Relaxed structures: I-42d SiO2(110) on P21 HfZrO4(001) [ferroelectric hafnia (100)]

1 cell of SiO2(110) on 1 of HfZrO4(001), with [1-1-1] along [100]; the film is strained by +3.4% and −2.1% in the plane and +0.4% along its normal. The learned potential PET-MAD placed the film on the substrate, for up to three pairs of terminations. DFT then relaxed up to 6 Å on each side of the interface, with the rest of the substrate held and the rest of the film rigid, and the same atoms of each slab alone.

The interface (8 Hf, 54 O, 11 Si and 8 Zr atoms), relaxed in r2SCAN+rVV10:
81
Lattice="5.0394 0 0 0 5.0603 0 0 0 53.76" pbc="T T F"
O 5.006 1.251 7.038
O 2.551 3.938 7.213
Zr 3.819 2.526 7.996
Zr 1.22 0.051 8.146
O 2.286 1.614 8.849
O 4.958 3.786 9.119
O 4.916 1.265 9.643
O 2.312 4.186 9.967
Hf 1.201 2.529 10.574
Hf 3.86 0.02 10.891
O 2.828 1.747 11.467
O 0.189 3.791 11.877
O 0.182 1.266 12.193
O 2.894 4.362 12.68
Zr 3.859 2.51 13.21
Zr 1.175 5.04 13.541
O 2.14 1.832 14.071
O 4.842 3.784 14.614
O 4.833 1.252 14.784
O 2.173 4.335 15.309
Hf 1.164 2.516 15.831
Hf 3.871 5.046 16.167
O 2.862 1.805 16.689
O 0.202 3.782 17.214
O 0.193 1.254 17.384
O 2.895 4.362 17.927
Zr 3.86 2.51 18.457
Zr 1.176 5.04 18.787
O 2.141 1.832 19.318
O 4.843 3.784 19.861
O 4.834 1.252 20.03
O 2.174 4.335 20.556
Hf 1.165 2.516 21.078
Hf 3.872 5.046 21.413
O 2.863 1.805 21.935
O 0.19 3.784 22.432
O 0.195 1.251 22.658
O 2.876 4.351 23.184
Zr 3.845 2.516 23.704
Zr 1.213 0.02 24.049
O 2.167 1.805 24.633
O 4.878 3.831 25.008
O 4.793 1.291 25.301
O 2.19 4.272 25.928
Hf 1.014 2.604 26.374
Hf 3.924 0.003 26.659
O 2.628 1.542 27.46
O 4.843 3.627 27.546
O 0.257 1.118 27.89
Si 1.655 1.029 28.675
O 2.138 4.608 29.139
O 1.758 2.056 29.921
Si 1.734 3.607 30.365
O 0.266 4.034 30.881
O 2.777 3.812 31.576
Si 4.296 3.692 32.093
O 4.615 2.197 32.612
O 4.506 4.724 33.314
Si 4.302 1.179 33.824
O 2.787 1.43 34.32
O 0.267 1.428 35.063
Si 1.783 1.178 35.558
O 2.053 4.733 36.074
O 2.047 2.203 36.777
Si 1.783 3.709 37.291
O 0.268 3.961 37.786
O 2.787 3.958 38.53
Si 4.303 3.708 39.025
O 4.572 2.203 39.54
O 4.566 4.733 40.243
Si 4.302 1.179 40.758
O 2.787 1.43 41.253
O 0.265 1.443 41.999
Si 1.782 1.195 42.492
O 2.02 4.761 43.045
O 2.078 2.229 43.695
Si 1.797 3.719 44.249
O 0.282 3.912 44.778
O 2.851 3.94 45.457
Si 4.257 3.231 45.778
O 4.545 2.081 46.711

The strained slab of I-42d SiO2(110) alone (22 O and 11 Si atoms), relaxed in r2SCAN+rVV10:
33
Lattice="5.0394 0 0 0 5.0603 0 0 0 32" pbc="T T F"
O 5.014 1.351 6.715
Si 1.245 1.113 7.498
O 2.011 4.789 7.777
O 1.986 2.209 8.412
Si 1.79 3.713 8.96
O 0.306 3.991 9.531
O 2.819 3.912 10.183
Si 4.316 3.702 10.732
O 4.583 2.198 11.256
O 4.534 4.726 11.961
Si 4.298 1.177 12.473
O 2.783 1.428 12.969
O 0.263 1.425 13.712
Si 1.779 1.176 14.207
O 2.049 4.731 14.722
O 2.043 2.2 15.425
Si 1.779 3.707 15.94
O 0.264 3.958 16.435
O 2.783 3.956 17.178
Si 4.299 3.706 17.674
O 4.568 2.201 18.189
O 4.562 4.731 18.892
Si 4.298 1.177 19.406
O 2.783 1.428 19.902
O 0.261 1.441 20.648
Si 1.778 1.193 21.141
O 2.016 4.758 21.694
O 2.074 2.226 22.344
Si 1.793 3.717 22.898
O 0.278 3.91 23.427
O 2.847 3.937 24.106
Si 4.253 3.229 24.427
O 4.541 2.078 25.359

The interface (8 Hf, 54 O, 11 Si and 8 Zr atoms), relaxed in r2SCAN+rVV10:
81
Lattice="5.0394 0 0 0 5.0603 0 0 0 53.76" pbc="T T F"
O 0.007 1.216 7.033
O 2.485 3.902 7.223
Hf 1.207 2.496 7.962
Hf 3.809 0.032 8.145
O 2.71 1.572 8.829
O 0.101 3.769 9.07
O 0.096 1.246 9.616
O 2.776 4.206 9.958
Zr 3.832 2.51 10.573
Zr 1.189 0.005 10.864
O 2.172 1.769 11.454
O 4.861 3.786 11.888
O 4.843 1.26 12.192
O 2.172 4.335 12.671
Hf 1.163 2.516 13.193
Hf 3.87 5.046 13.528
O 2.861 1.805 14.05
O 0.201 3.782 14.575
O 0.192 1.254 14.745
O 2.894 4.362 15.288
Zr 3.859 2.51 15.819
Zr 1.175 5.04 16.149
O 2.14 1.832 16.679
O 4.842 3.784 17.222
O 4.833 1.252 17.392
O 2.173 4.335 17.917
Hf 1.164 2.516 18.439
Hf 3.871 5.046 18.775
O 2.862 1.805 19.297
O 0.202 3.782 19.822
O 0.193 1.254 19.992
O 2.895 4.362 20.535
Zr 3.86 2.51 21.065
Zr 1.176 5.04 21.395
O 2.141 1.832 21.926
O 4.858 3.785 22.43
O 4.83 1.25 22.666
O 2.191 4.329 23.176
Hf 1.179 2.526 23.685
Hf 3.829 0.03 24.042
O 2.835 1.79 24.617
O 0.168 3.836 24.975
O 0.229 1.299 25.271
O 2.876 4.311 25.901
Zr 4.012 2.609 26.358
Zr 1.12 0.013 26.647
O 2.396 1.573 27.48
O 0.204 3.635 27.531
O 4.77 1.129 27.896
Si 3.375 1.051 28.684
O 2.897 4.625 29.14
O 3.277 2.074 29.936
Si 3.297 3.627 30.371
O 4.765 4.06 30.885
O 2.253 3.837 31.581
Si 0.734 3.718 32.098
O 0.415 2.223 32.618
O 0.525 4.75 33.318
Si 0.728 1.204 33.829
O 2.243 1.456 34.325
O 4.763 1.453 35.068
Si 3.247 1.204 35.563
O 2.978 4.759 36.078
O 2.984 2.228 36.782
Si 3.248 3.734 37.296
O 4.763 3.986 37.791
O 2.243 3.983 38.535
Si 0.727 3.734 39.03
O 0.458 2.228 39.545
O 0.464 4.758 40.248
Si 0.728 1.204 40.762
O 2.243 1.456 41.258
O 4.766 1.469 42.004
Si 3.249 1.221 42.497
O 3.011 4.786 43.05
O 2.953 2.254 43.7
Si 3.233 3.745 44.254
O 4.748 3.938 44.783
O 2.18 3.965 45.462
Si 0.773 3.257 45.783
O 0.486 2.106 46.715
